Relaxed structures: Fd-3m Si(110) on R-3m SrCN2(01-12)

3 cells of Si(110) on 3 of SrCN2(01-12), with [1-1-2] along [20-2-1]; the film is strained by +2.9% and +1.9% in the plane and −1.1% along its normal. The learned potential PET-MAD placed the film on the substrate, for up to three pairs of terminations. DFT then relaxed up to 6 Å on each side of the interface, with the rest of the substrate held and the rest of the film rigid, and the same atoms of each slab alone.

The interface (C18H6N36Si72Sr18), relaxed in r2SCAN+rVV10:
150
Lattice="3.9522 5.533 0 -7.9044 5.533 0 0 0 53.76" pbc="T T F"
N 0.002 2.302 6.582
N -3.95 7.835 6.582
N 0.002 7.835 6.582
C 0.003 1.136 6.934
C -3.95 6.669 6.934
C 0.003 6.669 6.934
Sr -1.973 3.843 6.978
Sr 1.979 3.843 6.978
Sr -1.973 9.376 6.978
N -3.949 5.491 7.318
N 0.003 5.491 7.318
N -3.949 11.024 7.318
N -1.977 3.756 9.542
N 1.975 3.756 9.542
N -1.977 9.289 9.542
C -1.977 2.625 10.017
Sr -3.952 5.396 9.978
Sr 0.001 5.396 9.978
C -5.929 8.158 10.017
C -1.977 8.158 10.017
Sr -3.952 10.929 9.978
N -1.977 1.496 10.498
N -5.929 7.029 10.498
N -1.977 7.029 10.498
N -3.952 5.188 12.611
N 0 5.188 12.611
N -3.952 10.721 12.611
C -3.952 4.065 13.119
C 0 4.065 13.119
Sr -5.928 6.832 13.119
Sr -1.976 6.832 13.119
Sr 1.976 6.832 13.119
C -3.952 9.598 13.119
N -3.952 2.942 13.628
N 0 2.942 13.628
N -3.952 8.475 13.628
N -5.928 6.599 15.729
N -1.976 6.599 15.729
N 1.976 6.599 15.729
Sr 0 2.71 16.238
C -5.928 5.476 16.238
C -1.976 5.476 16.238
C 1.976 5.476 16.238
Sr -3.952 8.243 16.238
Sr 0 8.243 16.238
N -5.928 4.354 16.746
N -1.976 4.354 16.746
N 1.976 4.354 16.746
N -0.036 2.579 18.811
N -3.966 8.014 18.885
N 0 8.02 18.856
C -0.012 1.426 19.227
Sr -5.904 4.149 19.337
Sr 1.935 4.172 19.323
Sr -2.028 4.196 19.407
C -0.02 6.926 19.421
C -3.97 6.95 19.507
N 0.012 0.271 19.654
N -0.038 5.828 19.981
N -3.98 5.885 20.131
N -1.848 3.392 21.823
N 1.975 3.977 21.896
N -2.037 9.551 21.88
Sr -0.068 0.258 22.182
C -1.905 2.519 22.648
Sr -0.11 5.525 22.633
C -1.724 8.653 22.636
C -5.335 8.946 22.799
Sr -4.311 5.859 22.856
N -1.95 1.533 23.44
N -1.375 7.736 23.392
N -4.63 8.387 23.642
Si -7.028 5.685 24.996
Si -1.078 1.612 25.111
Si -0.362 3.837 25.11
Si -2.394 5.105 25.068
Si -1.94 7.437 25.137
Si -3.816 8.922 25.196
Si -3.786 4.778 26.937
Si 1.446 6.584 26.912
Si -0.468 8.019 26.901
Si 0.821 4.295 27.034
Si -5.783 6.113 26.962
Si -5.184 8.418 27.023
Si -1.164 1.535 28.83
Si -1.817 7.516 28.822
Si -0.533 3.835 28.884
Si -2.483 5.222 28.855
Si -7.117 5.667 28.857
Si -3.774 8.892 28.862
Si 0.819 4.293 30.752
Si -3.812 4.752 30.752
Si -5.768 6.137 30.752
Si 1.457 6.596 30.752
Si -0.498 7.982 30.752
Si -5.13 8.441 30.752
Si -1.157 1.526 32.65
Si -0.519 3.83 32.651
Si -2.474 5.215 32.65
Si -7.106 5.674 32.651
Si -1.836 7.519 32.651
Si -3.792 8.904 32.65
Si 0.819 4.293 34.549
Si -3.812 4.752 34.549
Si -5.768 6.137 34.549
Si 1.457 6.596 34.549
Si -0.498 7.982 34.549
Si -5.13 8.441 34.549
Si -1.157 1.526 36.447
Si -0.519 3.83 36.448
Si -2.474 5.215 36.447
Si -7.106 5.674 36.448
Si -1.836 7.519 36.448
Si -3.792 8.904 36.447
Si 0.819 4.293 38.346
Si -3.812 4.752 38.346
Si -5.768 6.137 38.346
Si 1.457 6.596 38.346
Si -0.498 7.982 38.346
Si -5.13 8.441 38.346
Si -1.157 1.526 40.244
Si -0.519 3.83 40.245
Si -2.474 5.215 40.244
Si -7.106 5.674 40.245
Si -1.836 7.519 40.245
Si -3.792 8.904 40.244
Si 0.822 4.294 42.136
Si -3.813 4.752 42.136
Si -5.765 6.138 42.136
Si 1.457 6.597 42.136
Si -0.495 7.983 42.136
Si -5.13 8.441 42.136
Si -1.147 1.53 44.024
Si -0.523 3.827 44.025
Si -2.464 5.218 44.024
Si -7.11 5.672 44.025
Si -1.841 7.516 44.025
Si -3.782 8.907 44.024
Si 0.845 4.301 45.879
Si -3.833 4.746 45.879
Si -5.742 6.146 45.879
Si 1.437 6.591 45.879
Si -0.472 7.99 45.879
Si -5.15 8.435 45.879
H -1.754 1.333 47.136
H 0.085 4.029 47.137
H -3.071 5.022 47.136
H -6.502 5.874 47.137
H -1.233 7.718 47.137
H -4.389 8.711 47.136

The strained slab of Fd-3m Si(110) alone (H6Si72), relaxed in r2SCAN+rVV10:
78
Lattice="3.9522 5.533 0 -7.9044 5.533 0 0 0 35.84" pbc="T T F"
Si -1.273 1.534 6.848
Si -2.589 5.223 6.849
Si -3.903 8.913 6.853
Si -0.894 3.746 7.491
Si -7.481 5.593 7.491
Si -2.21 7.434 7.491
Si 0.85 4.354 8.844
Si -3.838 4.794 8.807
Si -5.736 6.199 8.844
Si 1.431 6.638 8.807
Si -0.467 8.043 8.844
Si -5.156 8.482 8.807
Si -1.222 1.558 10.717
Si -0.59 3.858 10.712
Si -2.539 5.248 10.718
Si -7.176 5.703 10.711
Si -1.907 7.548 10.711
Si -3.856 8.936 10.718
Si 0.758 4.326 12.616
Si -3.873 4.785 12.617
Si -5.829 6.17 12.616
Si 1.397 6.629 12.617
Si -0.559 8.015 12.616
Si -5.19 8.474 12.617
Si -1.218 1.559 14.515
Si -0.58 3.863 14.515
Si -2.535 5.248 14.515
Si -7.167 5.707 14.515
Si -1.897 7.552 14.515
Si -3.853 8.937 14.515
Si 0.758 4.326 16.413
Si -3.873 4.785 16.414
Si -5.829 6.17 16.413
Si 1.397 6.629 16.414
Si -0.559 8.015 16.413
Si -5.19 8.474 16.414
Si -1.218 1.559 18.312
Si -0.58 3.863 18.312
Si -2.535 5.248 18.312
Si -7.167 5.707 18.312
Si -1.897 7.552 18.312
Si -3.853 8.937 18.312
Si 0.758 4.326 20.21
Si -3.873 4.785 20.211
Si -5.829 6.17 20.21
Si 1.397 6.629 20.211
Si -0.559 8.015 20.21
Si -5.19 8.474 20.211
Si -1.218 1.559 22.109
Si -0.58 3.863 22.109
Si -2.535 5.248 22.109
Si -7.167 5.707 22.109
Si -1.897 7.552 22.109
Si -3.853 8.937 22.109
Si 0.761 4.327 24
Si -3.874 4.785 24.001
Si -5.826 6.172 24
Si 1.396 6.63 24.001
Si -0.556 8.016 24
Si -5.191 8.474 24.001
Si -1.208 1.563 25.888
Si -0.584 3.861 25.89
Si -2.525 5.251 25.888
Si -7.171 5.705 25.89
Si -1.902 7.549 25.89
Si -3.843 8.94 25.888
Si 0.784 4.335 27.744
Si -3.894 4.779 27.744
Si -5.803 6.179 27.744
Si 1.376 6.624 27.744
Si -0.533 8.023 27.744
Si -5.211 8.468 27.744
H -1.815 1.366 29.001
H 0.024 4.063 29.002
H -3.132 5.055 29.001
H -6.563 5.907 29.002
H -1.294 7.751 29.002
H -4.45 8.744 29.001
